Relaxed structures: I4/mmm In(001) on I-43d Bi4Ge3O12(100)

10 cells of In(001) on 1 of Bi4Ge3O12(100), with [3-10] along [001]; the film is strained by +0.1% and +0.1% in the plane and +0.0% along its normal. The learned potential PET-MAD placed the film on the substrate, for up to three pairs of terminations. DFT then relaxed up to 6 Å on each side of the interface, with the rest of the substrate held and the rest of the film rigid, and the same atoms of each slab alone.

The slab of I-43d Bi4Ge3O12(100) alone (28 Bi, 21 Ge and 84 O atoms), relaxed in r2SCAN+rVV10:
133
Lattice="10.468 0 0 0 10.468 0 0 0 35.84" pbc="T T F"
O 9.669 2.538 7.114
Ge 9.348 2.388 8.704
O 3.256 8.94 9.26
O 8.295 1.269 9.499
O 1.528 1.192 9.699
Bi 9.123 9.409 9.739
Bi 6.042 0.765 9.755
O 10.043 3.359 10.005
O 5.936 2.961 10.081
Ge 2.521 10.261 10.134
O 7.115 9.294 10.173
O 9.264 7.376 10.39
O 4.109 5.184 10.469
Bi 1.587 3.169 10.676
O 1.283 5.752 10.732
Bi 3.125 7.117 10.745
O 3.936 0.549 10.952
O 1.407 9.272 11.098
Ge 5.176 4.006 11.215
Ge 10.341 6.527 11.436
O 9.271 10.016 11.781
O 6.51 0.928 11.87
O 6.502 4.785 12.137
Bi 8.541 3.481 12.236
Bi 7.015 6.954 12.247
O 9.123 5.561 12.276
O 4.261 3.139 12.496
Ge 7.817 0.037 12.648
O 0.398 3.256 12.588
O 4.772 7.237 12.589
O 0.577 7.413 12.805
Bi 4.319 0.967 13.04
O 2.165 1.359 13.115
Bi 0.817 9.573 13.127
O 2.978 9.214 13.37
O 7.204 9.113 13.527
O 8.497 1.341 13.618
Ge 1.306 2.617 13.976
Ge 3.906 7.881 13.988
O 8.594 3.926 14.375
O 7.108 6.542 14.375
O 2.214 3.925 14.715
O 3.02 6.543 14.715
Bi 4.357 4.357 14.85
Bi 0.877 6.111 14.85
O 0.403 1.874 15.281
O 4.491 2.214 15.281
Ge 7.851 5.234 15.281
O 0.743 8.254 15.281
O 4.831 8.594 15.281
Bi 8.728 1.74 15.712
Bi 6.974 8.728 15.712
O 6.542 0.403 15.847
O 9.16 10.065 15.847
O 6.543 4.491 16.187
O 9.159 5.976 16.187
Ge 5.234 1.308 16.589
Ge 0 9.159 16.589
O 3.925 4.491 16.992
O 1.309 5.976 16.992
O 3.926 0.403 17.332
O 1.308 10.065 17.332
Bi 1.74 1.74 17.467
Bi 3.494 8.728 17.467
O 10.065 1.874 17.898
O 5.976 2.214 17.898
Ge 2.617 5.234 17.898
O 9.725 8.254 17.898
O 5.637 8.594 17.898
Bi 6.111 4.357 18.329
Bi 9.591 6.111 18.329
O 8.254 3.925 18.464
O 7.448 6.543 18.464
O 1.874 3.926 18.804
O 3.36 6.542 18.804
Ge 9.159 2.617 19.206
Ge 6.543 7.851 19.206
O 1.874 1.308 19.609
O 3.36 9.16 19.609
O 8.254 1.309 19.949
O 7.448 9.159 19.949
Bi 6.111 0.877 20.084
Bi 9.591 9.591 20.084
Ge 2.617 0 20.515
O 5.976 3.02 20.515
O 10.065 3.36 20.515
O 5.637 7.108 20.515
O 9.725 7.448 20.515
Bi 1.74 3.494 20.946
Bi 3.494 6.974 20.946
O 3.926 4.831 21.081
O 1.308 5.637 21.081
O 3.911 0.756 21.434
O 1.291 9.74 21.402
Ge 5.237 3.911 21.811
Ge 10.455 6.529 21.815
O 9.203 9.964 22.157
O 6.502 0.624 22.285
O 6.516 4.803 22.584
O 9.156 5.658 22.602
Bi 6.977 6.966 22.595
Bi 8.85 3.488 22.729
O 4.772 7.137 23.012
O 4.535 3.03 23.168
O 0.616 7.422 23.217
Ge 7.87 0.081 23.298
O 0.532 3.639 23.294
Bi 4.326 0.813 23.539
O 2.941 9.199 23.492
Bi 0.784 9.787 23.501
O 2.109 1.337 23.687
O 9.058 1.358 23.869
O 7.716 8.828 23.869
Ge 3.893 7.971 24.314
Ge 1.413 2.724 24.565
O 6.743 6.543 24.715
O 8.442 3.912 24.826
Bi 4.518 4.791 24.906
O 6.966 0.475 24.991
Bi 0.595 6.263 25.141
O 3.105 6.616 25.106
O 2.635 3.769 25.27
O 4.914 9.008 25.255
Ge 7.664 5.316 25.63
O 0.388 2.147 25.839
O 0.801 8.242 25.822
Bi 6.962 8.92 25.818
Bi 8.752 1.786 25.948
O 9.051 6.3 26.132
O 9.235 10.029 26.262
O 6.283 4.575 26.42
Ge 10.327 8.983 27.11
O 0.027 8.72 28.708

The strained slab of I4/mmm In(001) alone (50 In atoms), relaxed in r2SCAN+rVV10:
50
Lattice="10.468 0 0 0 10.468 0 0 0 23.04" pbc="T T F"
In 1.15 0.896 6.824
In 4.301 1.948 6.818
In 7.432 2.986 6.81
In 0.095 4.03 6.823
In 3.236 5.086 6.823
In 6.387 6.14 6.825
In 9.522 7.184 6.814
In 2.208 8.208 6.816
In 5.341 9.271 6.815
In 8.484 10.313 6.824
In 6.384 0.891 9.18
In 9.523 1.94 9.182
In 2.206 2.983 9.179
In 5.34 4.034 9.17
In 8.474 5.074 9.176
In 1.138 6.122 9.178
In 4.29 7.174 9.184
In 7.432 8.221 9.186
In 0.113 9.263 9.175
In 3.242 10.31 9.169
In 1.153 0.894 11.513
In 4.293 1.941 11.513
In 7.434 2.988 11.513
In 0.106 4.034 11.513
In 3.247 5.081 11.513
In 6.387 6.128 11.513
In 9.527 7.175 11.513
In 2.2 8.222 11.513
In 5.34 9.268 11.513
In 8.481 10.315 11.513
In 6.388 0.889 13.871
In 9.528 1.935 13.871
In 2.201 2.982 13.871
In 5.341 4.029 13.871
In 8.482 5.076 13.871
In 1.154 6.122 13.871
In 4.294 7.169 13.871
In 7.435 8.216 13.871
In 0.107 9.263 13.871
In 3.248 10.31 13.871
In 1.154 0.893 16.23
In 4.295 1.939 16.23
In 7.435 2.986 16.23
In 0.107 4.033 16.23
In 3.248 5.08 16.23
In 6.388 6.127 16.23
In 9.529 7.173 16.23
In 2.201 8.22 16.23
In 5.341 9.267 16.23
In 8.482 10.314 16.23
